Relaxed point defects in SrLu2O4 (Cmcm)

Each is one defect in a periodic cell, named by the atoms that it adds and removes. Nearby atoms may have rearranged, and its site needn't be the most stable one. Unless it was free, the lattice is the bulk crystal's, which may come from another functional.

Lu in place of one Sr atom (Lu41O80Sr19, charge +1), loosely relaxed in r2SCAN:
140
Lattice="-11.5341 -5.4534 0 -6.5909 0 10.968 -9.8864 10.9069 0" pbc="T T T"
O -16.462 -0.015 0.011
O -9.884 -0.025 0.002
O -6.605 -0.018 0.014
O -3.291 -0.002 0.023
O -18.131 5.452 0.019
O -14.83 5.455 0.008
O -11.533 5.456 0.011
O -8.236 5.455 0.009
Lu -14.819 -1.465 0.795
Lu -8.25 -1.465 0.793
Lu -4.948 -1.458 0.789
Lu -11.535 -1.442 0.787
Lu -19.781 4.016 0.805
Lu -16.472 3.994 0.789
Lu -13.179 3.992 0.786
Lu -9.882 3.99 0.785
Lu -6.587 3.99 0.79
Lu -11.526 9.469 0.804
O -18.142 2.587 1.203
O -14.829 2.562 1.18
O -11.533 2.561 1.177
O -8.234 2.559 1.182
O -4.931 2.565 1.187
O -16.486 8.02 1.184
O -13.164 8.041 1.204
O -9.886 8.041 1.209
O -13.085 -2.963 1.267
O -9.982 -2.963 1.265
Lu -11.533 -4.165 2.741
O -14.81 -0.577 2.743
O -11.533 -0.55 2.742
O -8.253 -0.58 2.742
O -4.927 -0.57 2.744
Sr -16.469 1.228 2.743
Sr -13.179 1.244 2.742
Sr -9.886 1.243 2.742
Sr -6.598 1.221 2.741
Sr -3.318 1.24 2.741
O -16.496 4.887 2.742
O -13.189 4.882 2.743
O -9.883 4.873 2.743
O -6.577 4.885 2.742
O -19.943 5.103 2.74
Sr -18.101 6.696 2.741
Sr -14.826 6.678 2.743
Sr -11.53 6.656 2.744
Sr -8.236 6.657 2.744
O -11.36 10.555 2.741
O -13.085 -2.964 4.217
O -9.982 -2.964 4.217
O -18.142 2.59 4.278
O -14.828 2.563 4.302
O -11.532 2.561 4.308
O -8.235 2.558 4.305
O -4.932 2.563 4.3
O -16.484 8.02 4.299
O -13.164 8.041 4.28
O -9.885 8.043 4.273
Lu -14.82 -1.465 4.691
Lu -8.249 -1.468 4.689
Lu -11.535 -1.442 4.696
Lu -19.781 4.018 4.676
Lu -16.472 3.993 4.695
Lu -13.178 3.992 4.7
Lu -9.881 3.991 4.701
Lu -6.587 3.99 4.694
Lu -14.832 9.446 4.697
Lu -11.526 9.47 4.676
O -16.463 -0.015 5.467
O -13.184 -0.024 5.48
O -9.882 -0.025 5.481
O -6.604 -0.019 5.47
O -3.29 -0.002 5.461
O -21.42 5.449 5.489
O -18.13 5.452 5.468
O -14.828 5.455 5.482
O -11.531 5.456 5.476
O -8.236 5.456 5.473
Lu -16.473 -4.015 6.268
Lu -13.169 -4.021 6.271
Lu -14.832 1.443 6.276
Lu -11.535 1.447 6.281
Lu -8.235 1.44 6.275
Lu -21.422 1.458 6.26
Lu -18.129 1.455 6.261
Lu -19.781 6.888 6.273
Lu -16.478 6.896 6.271
Lu -13.175 6.907 6.266
O -14.808 -2.59 6.644
O -23.063 2.903 6.64
O -19.775 2.901 6.638
O -18.148 8.322 6.642
O -18.117 -2.585 6.667
O -11.534 -2.578 6.66
O -16.48 2.877 6.663
O -13.18 2.873 6.673
O -9.886 2.87 6.677
O -14.829 8.329 6.664
O -16.479 -4.908 8.226
Sr -13.182 -1.251 8.224
Sr -9.888 -1.252 8.223
Sr -19.773 -1.242 8.225
Sr -16.482 -1.244 8.223
O -14.829 0.539 8.226
O -11.533 0.542 8.234
O -8.235 0.542 8.232
O -21.421 0.561 8.213
O -18.127 0.554 8.212
Sr -24.716 4.203 8.226
Sr -21.419 4.207 8.227
Sr -18.124 4.214 8.226
Sr -14.828 4.217 8.23
Sr -11.535 4.22 8.231
O -23.072 6.004 8.224
O -19.775 6.013 8.23
O -16.482 6.02 8.234
O -13.181 6.022 8.228
Sr -16.477 9.655 8.224
O -18.126 -2.576 9.791
O -14.855 -2.586 9.807
O -11.537 -2.58 9.791
O -23.074 2.875 9.787
O -19.771 2.872 9.779
O -16.477 2.872 9.78
O -13.175 2.872 9.785
O -9.865 2.867 9.812
O -18.122 8.353 9.808
O -14.834 8.35 9.812
Lu -16.489 -4.02 10.178
Lu -21.423 1.444 10.175
Lu -18.123 1.447 10.17
Lu -14.827 1.444 10.177
Lu -11.531 1.442 10.184
Lu -8.229 1.435 10.179
Lu -23.071 6.894 10.182
Lu -19.77 6.905 10.188
Lu -16.48 6.907 10.193
Lu -13.187 6.905 10.188
O -19.777 -0.024 10.967
O -16.477 10.901 10.964

Sr in place of one Lu atom (Lu39O80Sr21, charge -1), loosely relaxed in r2SCAN:
140
Lattice="-11.5341 -5.4534 0 -6.5909 0 10.968 -9.8864 10.9069 0" pbc="T T T"
O -11.534 5.457 0.005
O -8.246 5.459 0.002
O -4.962 5.463 0.004
Lu -14.822 -1.465 0.784
Lu -8.24 -1.466 0.781
Lu -4.941 -1.452 0.783
Lu -19.771 4.007 0.788
Lu -16.482 4.005 0.785
Lu -13.182 4.003 0.787
Lu -9.884 4.004 0.789
Lu -6.585 4.012 0.789
Lu -11.535 9.461 0.787
Sr -11.531 -1.432 0.901
O -13.337 -3.024 1.206
O -9.727 -3.025 1.198
O -18.127 2.569 1.191
O -14.836 2.588 1.18
O -11.533 2.573 1.187
O -8.228 2.593 1.184
O -4.962 2.574 1.189
O -16.456 8.018 1.181
O -13.174 8.019 1.188
O -9.886 8.023 1.187
Sr -11.534 -4.217 2.719
O -14.817 -0.554 2.743
O -8.249 -0.558 2.742
O -4.955 -0.568 2.745
Sr -16.472 1.239 2.737
Sr -6.593 1.237 2.734
O -19.775 4.888 2.75
O -16.465 4.89 2.746
O -13.18 4.901 2.746
O -9.884 4.9 2.748
O -6.588 4.908 2.748
Sr -14.829 6.699 2.738
Sr -11.532 6.694 2.74
Sr -8.238 6.697 2.742
O -11.53 10.341 2.749
Sr -3.308 1.227 2.757
Sr -13.196 1.278 2.761
Sr -9.869 1.278 2.761
Sr -18.113 6.684 2.757
O -11.532 -0.374 2.979
O -13.17 -2.876 4.315
O -9.9 -2.878 4.315
O -18.124 2.573 4.302
O -14.828 2.58 4.306
O -11.533 2.603 4.319
O -8.238 2.579 4.309
O -4.941 2.577 4.302
O -16.482 8.027 4.307
O -13.184 8.026 4.302
O -9.887 8.026 4.298
Lu -14.821 -1.448 4.697
Lu -8.249 -1.448 4.698
Lu -19.774 3.999 4.701
Lu -16.476 4 4.7
Lu -13.182 4.015 4.704
Lu -9.883 4.013 4.707
Lu -6.586 4.002 4.698
Lu -14.837 9.453 4.7
Lu -11.535 9.454 4.7
Lu -11.534 -1.436 4.763
O -19.771 0.009 5.485
O -16.478 0.006 5.484
O -6.592 0.003 5.481
O -3.296 0.001 5.477
O -21.422 5.451 5.489
O -18.126 5.454 5.482
O -14.831 5.459 5.487
O -11.536 5.467 5.486
O -13.203 -0.004 5.554
O -9.865 -0.004 5.552
Lu -16.483 -3.999 6.279
Lu -13.186 -4.003 6.284
Lu -21.421 1.46 6.271
Lu -18.125 1.454 6.275
Lu -14.83 1.456 6.279
Lu -11.531 1.465 6.279
Lu -8.235 1.455 6.293
Lu -19.774 6.903 6.284
Lu -16.479 6.907 6.276
Lu -13.186 6.913 6.277
O -18.12 -2.561 6.669
O -14.834 -2.574 6.671
O -11.536 -2.592 6.715
O -23.07 2.885 6.671
O -19.772 2.883 6.673
O -16.483 2.888 6.674
O -13.183 2.893 6.675
O -9.881 2.893 6.679
O -18.126 8.33 6.673
O -14.832 8.336 6.673
O -16.466 -4.92 8.212
Sr -13.185 -1.229 8.232
Sr -9.889 -1.232 8.241
O -8.24 0.536 8.224
O -21.433 0.565 8.214
O -18.124 0.561 8.232
O -14.828 0.568 8.223
O -11.538 0.567 8.227
Sr -24.715 4.211 8.238
Sr -21.421 4.214 8.228
Sr -18.124 4.208 8.235
Sr -14.83 4.22 8.231
Sr -11.534 4.221 8.235
O -23.066 6 8.227
O -19.769 6 8.232
O -16.48 6.009 8.228
O -13.187 6.015 8.226
Sr -16.477 9.666 8.23
Sr -19.773 -1.23 8.259
Sr -16.476 -1.235 8.253
O -18.123 -2.659 9.708
O -14.818 -2.57 9.764
O -11.534 -2.58 9.785
O -23.088 2.895 9.78
O -19.765 2.894 9.782
O -16.483 2.897 9.784
O -13.161 2.907 9.78
O -9.892 2.886 9.77
O -18.126 8.332 9.786
O -14.837 8.334 9.787
Lu -16.475 -4.004 10.179
Lu -18.122 1.435 10.196
Lu -21.427 1.458 10.173
Lu -14.817 1.464 10.177
Lu -11.528 1.453 10.186
Lu -8.236 1.45 10.186
Lu -23.072 6.901 10.179
Lu -19.776 6.905 10.181
Lu -16.48 6.906 10.182
Lu -13.186 6.906 10.184
O -9.9 -0.038 10.937
O -19.878 0.065 10.921
O -16.366 0.068 10.926
O -24.698 5.418 10.938
O -13.161 0 10.965
O -21.416 5.452 10.967
O -16.474 10.889 10.964
